Relaxed structures from a DFT study of the gas-phase insertion SiBr4 + SiH2 → SiH2BrSiBr3

They can include metastable forms and fragments. Learned potentials proposed many of the starting structures.

A free molecule (4 Br, 2 H and 2 Si atoms, singlet), relaxed in ωB97X-D3(BJ):
8
pbc="F F F"
Br 1.347 1.184 2.073
Si -0.341 0.978 0.664
H -1.589 0.734 1.422
H -0.449 2.204 -0.159
Si 0.147 -0.84 -0.675
Br -1.488 -1.129 -2.117
Br 2.018 -0.488 -1.763
Br 0.354 -2.643 0.556

The reactants' complex (4 Br, 2 H and 2 Si atoms, singlet), relaxed in ωB97X-D3(BJ):
8
pbc="F F F"
Br 2.353 2.447 -0.869
Si 0.675 1.331 -0.04
Br -1.199 2.208 -0.684
Br 0.83 -0.729 -0.862
Br 0.829 1.236 2.119
Si -1.316 -1.56 0.413
H -0.465 -2.745 0.838
H -1.708 -2.187 -0.915
